Relaxed point defects in MgSc2Te4 (Fd-3m)

Each is one defect in a periodic cell, named by the atoms that it adds and removes. Nearby atoms may have rearranged, and its site needn't be the most stable one. Unless it was free, the lattice is the bulk crystal's, which may come from another functional.

Sc in place of one Te atom (Mg8Sc17Te31, charge +5), loosely relaxed in r2SCAN+rVV10:
56
Lattice="0 0 12.054 0 -12.054 0 12.054 0 0" pbc="T T T"
Sc 9.09 -8.998 0.012
Sc 3.048 -3.01 0.008
Sc 6.131 -0.081 0.045
Te 3.064 -12.05 0.098
Te 9.09 -11.944 0.121
Te 0.02 -8.975 0.11
Sc 11.953 -5.892 0.051
Te 0.096 -2.954 0.105
Te 5.912 -9.152 0.237
Mg 0.118 -11.905 0.35
Te 2.875 -6.122 0.258
Mg 7.515 -4.53 1.587
Te 6.215 -11.901 2.942
Te 9.201 -9.111 2.921
Te 2.939 -2.831 2.918
Te 5.839 -6.209 3.037
Te 0.153 -5.832 2.951
Sc 6.435 -9.042 3.131
Te 9.137 -2.908 3.09
Sc 12.025 -2.883 3.107
Sc 9.164 -0.023 3.127
Te 0.038 -12.004 3.168
Sc 3.012 -5.594 3.154
Mg 10.698 -7.451 4.599
Mg 4.603 -1.348 4.604
Te 5.865 -8.961 5.923
Te 3.092 -6.191 5.936
Sc 6.062 -5.992 5.931
Sc 9.042 -3.013 6.001
Te 11.983 -2.875 6.004
Te 9.172 -0.071 6.021
Sc 0.007 -12.038 6.094
Te 8.969 -5.948 6.076
Te 6.105 -3.088 6.074
Te 2.949 -11.883 6.237
Te 0.171 -9.097 6.24
Sc 3.026 -9.029 6.426
Mg 7.513 -10.528 7.523
Mg 1.511 -4.531 7.517
Te 6.208 -5.89 8.803
Te 8.916 -3.163 8.897
Sc 9.111 -6.041 8.991
Sc 6.034 -2.982 8.994
Sc 11.998 -8.985 9.13
Sc 3.085 -0.086 9.125
Te 0.155 -11.913 9.161
Te 9.125 -8.977 9.195
Te 12.028 -6.088 9.223
Te 3.098 -2.96 9.188
Te 5.98 -0.056 9.211
Te 3.037 -9.028 9.258
Mg 10.427 -1.593 10.381
Mg 4.895 -7.103 10.692
Sc 2.882 -9.202 12.031
Te 9.083 -6.121 11.973
Te 5.931 -2.958 11.971

Sc in place of one Te atom (Mg8Sc17Te31, charge +2, atomic moments summing to 0.6 μB), loosely relaxed in r2SCAN+rVV10:
56
Lattice="0 0 12.054 0 -12.054 0 12.054 0 0" pbc="T T T"
Te 12 -9.066 0.04
Te 2.979 -0.06 0.028
Te 8.882 -11.968 0.057
Sc 2.831 -9.229 0.065
Te 5.912 -9.161 0.146
Te 2.885 -6.136 0.148
Te 0.082 -3.163 0.051
Mg 7.522 -4.526 1.525
Te 6.123 -11.969 2.908
Te 8.98 -9.105 2.9
Te 0.094 -5.936 2.913
Te 2.956 -3.07 2.891
Sc 9.104 -12.049 2.989
Sc 6.142 -9.096 3.048
Te 5.859 -6.2 3.022
Sc 0.004 -2.963 2.982
Te 12.036 -0.024 3.029
Sc 2.968 -5.901 3.053
Te 9.147 -2.909 3.065
Mg 1.999 -10.008 3.312
Mg 10.566 -7.503 4.537
Mg 4.547 -1.475 4.539
Te 5.903 -8.958 5.912
Te 3.093 -6.151 5.917
Sc 6.046 -6.008 5.921
Te 11.989 -2.934 5.903
Te 9.115 -0.066 5.907
Sc 9.06 -2.995 6.009
Sc 12.011 -0.038 5.973
Te 2.926 -11.889 6.07
Te 0.165 -9.122 6.071
Te 8.959 -5.926 6.084
Te 6.127 -3.096 6.074
Sc 3.048 -9 6.336
Mg 7.531 -10.547 7.519
Mg 1.494 -4.522 7.515
Te 6.197 -5.871 8.819
Te 0.084 -11.977 8.913
Te 8.986 -3.071 8.937
Sc 9.11 -5.993 9.012
Sc 6.059 -2.958 9.003
Sc 12.024 -9.076 9.096
Te 9.125 -8.949 9.122
Te 12.016 -6.155 9.132
Te 3.106 -2.937 9.112
Sc 2.987 -0.035 9.092
Te 5.904 -0.05 9.125
Te 2.965 -9.096 9.186
Mg 4.766 -7.274 10.524
Mg 10.562 -1.478 10.563
Te 5.888 -2.978 11.946
Sc 9.099 -9.077 12.026
Te 9.067 -6.166 11.953
Sc 11.976 -6.084 12.042
Sc 2.979 -2.973 12.02
Sc 5.959 -0.068 12.04

Sc in place of one Te atom (Mg8Sc17Te31, charge +4, atomic moments summing to 0.7 μB), loosely relaxed in r2SCAN+rVV10:
56
Lattice="0 0 12.054 0 -12.054 0 12.054 0 0" pbc="T T T"
Sc 11.986 -5.92 0.045
Sc 6.115 -0.049 0.044
Te 9.096 -11.947 0.126
Te -0.001 -8.966 0.107
Te 0.1 -2.953 0.107
Te 3.073 -0.004 0.102
Te 5.985 -9.137 0.223
Te 2.898 -6.064 0.247
Mg 0.136 -11.892 0.352
Mg 7.508 -4.535 1.576
Te 6.213 -11.909 2.948
Te 9.202 -9.119 2.922
Te 2.937 -2.838 2.921
Te 0.151 -5.837 2.954
Sc 6.436 -9.049 3.108
Te 5.849 -6.204 3.054
Sc 3.011 -5.599 3.132
Te 9.135 -2.917 3.095
Sc 12.028 -2.889 3.102
Sc 9.162 -0.026 3.124
Te 0.035 -12.014 3.17
Mg 10.686 -7.455 4.597
Mg 4.6 -1.359 4.606
Te 5.855 -8.966 5.906
Te 3.088 -6.197 5.922
Sc 6.051 -6.006 5.954
Sc 9.041 -3.018 6.008
Te 11.98 -2.878 6.002
Te 9.169 -0.076 6.021
Sc 0.011 -12.035 6.103
Te 8.964 -5.953 6.093
Te 6.104 -3.094 6.083
Te 2.945 -11.907 6.238
Te 0.143 -9.103 6.241
Sc 2.996 -9.051 6.435
Mg 7.508 -10.514 7.515
Mg 1.526 -4.532 7.512
Te 6.194 -5.886 8.835
Te 8.912 -3.165 8.901
Sc 9.105 -6.052 9.012
Sc 6.024 -2.972 9.008
Sc 3.078 -0.036 9.146
Te 0.145 -11.922 9.159
Te 3.033 -9.035 9.224
Te 9.141 -8.981 9.177
Sc 12.041 -8.988 9.154
Te 12.024 -6.08 9.213
Te 3.091 -2.931 9.173
Te 5.983 -0.051 9.208
Mg 10.426 -1.599 10.397
Mg 4.834 -7.182 10.653
Sc 2.898 -9.167 12.05
Te 9.106 -6.109 11.983
Sc 3.055 -2.99 12.05
Te 5.945 -2.936 11.975
Sc 9.076 -8.995 12.052

Sc in place of one Mg atom (Mg7Sc17Te32, charge +1), loosely relaxed in r2SCAN+rVV10:
56
Lattice="0 0 12.054 0 -12.054 0 12.054 0 0" pbc="T T T"
Te 8.968 -11.959 0.091
Te 6.094 -9.133 0.088
Te 2.919 -5.954 0.092
Te 0.092 -3.083 0.089
Sc 1.495 -10.535 1.517
Mg 7.532 -4.519 1.508
Te 6.093 -11.965 2.917
Te 8.978 -9.133 2.92
Te 0.091 -5.961 2.918
Te 2.924 -3.078 2.92
Sc 6.078 -9.037 3.016
Sc 3.021 -5.973 3.02
Sc 12.05 -3.064 3.016
Sc 8.989 -0.007 3.019
Te 3.118 -8.941 3.111
Te 5.938 -6.118 3.098
Te 9.132 -2.924 3.096
Te 11.956 -0.104 3.109
Mg 10.534 -7.519 4.532
Mg 4.529 -1.514 4.535
Te 5.938 -8.956 5.934
Te 3.097 -6.114 5.937
Te 11.971 -2.922 5.934
Te 9.128 -0.082 5.937
Sc 6.028 -6.026 6.028
Sc 9.04 -3.013 6.027
Te 2.918 -11.961 6.095
Te 0.091 -9.133 6.089
Sc 3.021 -9.032 6.078
Te 8.952 -5.936 6.117
Te 6.117 -3.102 6.115
Sc 12.044 -0.007 6.075
Mg 7.532 -10.546 7.535
Mg 1.506 -4.516 7.535
Te 0.09 -11.965 8.968
Te 2.924 -9.132 8.973
Sc 12.05 -9.036 8.987
Sc 9.04 -6.025 9.04
Te 6.117 -5.938 8.951
Te 8.954 -3.101 8.951
Sc 6.028 -3.014 9.038
Sc 3.019 -0.005 8.994
Te 9.131 -8.957 9.129
Te 11.972 -6.116 9.13
Te 3.097 -2.92 9.131
Te 5.934 -0.085 9.13
Mg 4.528 -7.517 10.539
Mg 10.534 -1.514 10.54
Te 11.955 -8.942 11.948
Sc 8.99 -9.032 12.046
Te 9.13 -6.115 11.971
Sc 12.047 -5.976 12.045
Sc 3.021 -3.055 12.046
Te 5.936 -2.921 11.969
Te 3.103 -0.089 11.962
Sc 6.068 -0.006 12.044

One interstitial Mg atom (Mg17Sc32Te64, charge +2), relaxed in r2SCAN+rVV10:
113
Lattice="12.054 -12.054 0 12.054 0 12.054 0 -12.054 12.054" pbc="T T T"
Sc 9.04 -9.04 -0.002
Te 8.95 -9.056 2.923
Te 2.985 -3.097 2.926
Sc 6.024 -9.038 3.014
Te 11.999 -12.1 3.12
Sc 9.072 -11.942 3.051
Te 5.931 -6.11 3.101
Sc 0.096 -2.974 3.053
Mg 10.564 -7.513 4.534
Mg 4.538 -1.491 4.535
Te 5.908 -8.964 5.943
Te 3.083 -6.142 5.943
Te 12.004 -14.962 5.983
Te 9.145 -12.099 5.98
Sc 12.067 -12.039 6.042
Sc 5.991 -6.054 6.001
Sc 9.036 -3.012 6.028
Sc 9.075 -15.029 6.131
Te 14.999 -11.959 6.124
Te 12.148 -9.107 6.121
Te 8.919 -5.951 6.121
Te 6.098 -3.128 6.13
Mg 13.571 -16.588 7.547
Mg 7.514 -10.537 7.543
Te 2.785 -9.267 8.813
Te 8.948 -15.157 9.021
Sc 6.023 -15.064 9.042
Sc 15.067 -12.055 9.042
Te 12.15 -11.961 8.974
Te 14.979 -9.129 8.954
Sc 12.052 -9.042 9.039
Sc 9.055 -6.031 9.018
Te 8.94 -3.117 8.965
Sc 6.028 -3 9.029
Te 11.969 -18.196 9.115
Te 15.169 -14.993 9.144
Te 5.909 -12.135 9.116
Te 9.115 -8.942 9.138
Te 6.067 -5.988 9.05
Te 18.004 -12.155 9.161
Te 11.951 -6.104 9.154
Mg 4.308 -7.769 10.322
Mg 16.565 -7.534 10.542
Mg 10.562 -13.547 10.566
Mg 10.534 -1.514 10.56
Te 11.969 -21.018 11.936
Te 3.084 -12.134 11.937
Te 9.126 -18.166 11.965
Sc 12.023 -18.109 12.021
Te 18.049 -15.076 12.021
Te 5.935 -14.977 11.97
Te 15.183 -12.157 11.979
Sc 5.994 -12.074 12.025
Te 11.953 -8.925 11.976
Te 9.027 -6.073 12.003
Mg 18.049 -18.05 12.055
Te 15.074 -18.05 12.09
Te 12.157 -15.183 12.128
Sc 15.056 -15.057 12.055
Te 8.922 -11.957 12.131
Sc 18.109 -12.024 12.087
Sc 9.054 -9.058 12.051
Te 18.166 -9.125 12.139
Te 6.067 -9.03 12.096
Sc 12.071 -5.996 12.082
Te 14.974 -5.938 12.141
Sc 15.061 -3.01 12.055
Te 21.018 -11.969 12.171
Te 12.13 -3.086 12.171
Mg 13.567 -22.59 13.547
Mg 13.545 -10.564 13.541
Mg 7.533 -16.569 13.565
Mg 19.831 -16.371 13.781
Te 12.154 -18.004 14.947
Te 14.991 -15.171 14.966
Te 6.101 -11.953 14.952
Te 18.194 -11.966 14.993
Te 8.94 -9.115 14.965
Te 12.128 -5.908 14.991
Te 15.166 -20.993 15.142
Sc 15.051 -18.082 15.082
Te 18.039 -18.12 15.056
Sc 12.052 -15.066 15.066
Sc 9.038 -12.052 15.067
Te 11.956 -12.149 15.133
Sc 6.027 -9.054 15.082
Te 15.153 -8.948 15.086
Sc 15.057 -6.023 15.068
Te 9.123 -14.979 15.153
Te 21.312 -14.834 15.292
Mg 16.59 -13.573 16.56
Mg 10.534 -7.518 16.564
Te 18.005 -20.974 17.982
Te 15.182 -18.154 17.979
Te 11.956 -15.001 17.984
Te 9.105 -12.146 17.986
Sc 15.028 -9.078 17.975
Sc 15.067 -21.093 18.08
Sc 18.108 -18.047 18.106
Sc 12.038 -12.07 18.065
Te 14.961 -12.009 18.125
Te 12.099 -9.147 18.125
Te 21.017 -17.964 18.163
Te 18.194 -15.139 18.168
Mg 19.564 -22.616 19.574
Mg 13.542 -16.593 19.571
Te 18.167 -17.994 21.006
Te 12.102 -12.004 20.987
Sc 24.002 -21.13 21.054
Sc 21.094 -18.081 21.09
Sc 15.03 -12.16 21.055
Te 21.114 -21.006 21.181
Te 15.15 -15.046 21.183

One Mg vacancy (Mg15Sc32Te64, charge -2), relaxed in r2SCAN+rVV10:
111
Lattice="12.054 -12.054 0 12.054 0 12.054 0 -12.054 12.054" pbc="T T T"
Te 8.952 -9.128 2.928
Te 2.929 -3.105 2.929
Sc 12.05 -14.954 3.016
Sc 9.16 -12.061 3.015
Te 12.03 -12.083 3.041
Te 5.938 -6.121 3.095
Mg 10.563 -7.55 4.502
Mg 4.508 -1.495 4.503
Te 11.967 -14.987 5.942
Te 9.125 -12.144 5.941
Sc 12.052 -12.059 5.914
Te 5.938 -8.96 5.935
Te 3.097 -6.12 5.933
Sc 6.026 -6.032 6.023
Te 14.986 -11.973 6.114
Te 12.138 -9.126 6.114
Te 8.961 -5.949 6.106
Te 6.11 -3.097 6.108
Mg 13.566 -16.576 7.532
Mg 7.535 -10.548 7.532
Te 12.133 -11.979 8.911
Te 14.991 -9.119 8.912
Te 8.958 -15.152 8.958
Sc 15.052 -12.039 9.033
Te 2.928 -9.128 8.952
Sc 12.072 -9.06 9.032
Sc 9.044 -6.032 9.04
Te 6.111 -5.946 8.957
Te 8.959 -3.098 8.957
Sc 6.026 -3.013 9.041
Te 11.966 -18.165 9.12
Te 15.154 -14.979 9.129
Te 5.944 -12.143 9.122
Te 17.992 -12.141 9.129
Te 9.132 -8.959 9.128
Te 11.971 -6.121 9.129
Sc 12.05 -21.091 9.151
Sc 3.018 -12.06 9.153
Mg 10.564 -13.548 10.558
Mg 16.561 -7.551 10.558
Mg 4.507 -7.549 10.557
Mg 10.563 -1.495 10.557
Sc 9.149 -21.094 12.048
Te 12.021 -21.063 12.019
Te 9.125 -18.167 11.963
Sc 12.052 -18.191 12.047
Sc 3.017 -14.961 12.049
Te 5.944 -14.986 11.965
Te 17.992 -14.98 11.968
Te 3.047 -12.088 12.023
Sc 5.918 -12.059 12.048
Te 15.154 -12.141 11.968
Te 11.97 -8.958 11.967
Te 9.132 -6.12 11.967
Te 14.984 -17.997 12.138
Te 12.131 -15.195 12.129
Sc 15.052 -15.076 12.07
Te 8.914 -11.983 12.126
Sc 18.089 -12.04 12.07
Te 21.009 -11.973 12.137
Te 6.113 -9.127 12.138
Sc 9.034 -9.061 12.069
Te 18.207 -9.118 12.129
Sc 12.072 -6.023 12.069
Te 14.994 -5.903 12.127
Te 12.138 -3.102 12.138
Mg 7.534 -16.577 13.561
Mg 19.589 -16.577 13.555
Mg 13.561 -10.549 13.56
Te 12.141 -17.994 14.981
Te 14.991 -15.201 14.99
Sc 12.073 -15.077 15.048
Te 6.118 -11.97 14.981
Sc 9.035 -12.039 15.047
Te 18.214 -11.979 14.99
Te 8.911 -9.12 14.989
Sc 18.089 -9.061 15.049
Sc 15.051 -6.023 15.047
Te 12.133 -5.899 14.988
Te 15.097 -21.07 15.097
Sc 17.967 -21.092 15.07
Sc 15.073 -18.2 15.069
Te 9.133 -14.98 15.147
Te 17.999 -18.166 15.153
Te 21.178 -14.986 15.153
Te 11.969 -12.143 15.151
Te 15.155 -8.958 15.151
Mg 16.56 -13.547 16.553
Mg 10.565 -7.553 16.553
Sc 15.071 -21.094 17.97
Te 17.998 -21.009 17.996
Te 15.157 -18.167 17.995
Te 11.973 -14.98 17.988
Te 9.132 -12.139 17.987
Sc 18.084 -18.082 18.08
Sc 9.044 -15.068 18.076
Sc 21.094 -15.071 18.08
Sc 12.073 -12.039 18.085
Sc 15.051 -9.061 18.086
Te 21.017 -18.005 18.158
Te 18.161 -15.148 18.161
Te 14.994 -11.982 18.208
Te 12.131 -9.119 18.206
Mg 19.588 -22.607 19.586
Mg 13.559 -16.578 19.586
Te 18.164 -17.999 21.011
Te 12.14 -11.969 21.004
Sc 21.095 -18.083 21.091
Sc 18.081 -15.069 21.093
Te 21.178 -21.008 21.175
Te 15.155 -14.987 21.175
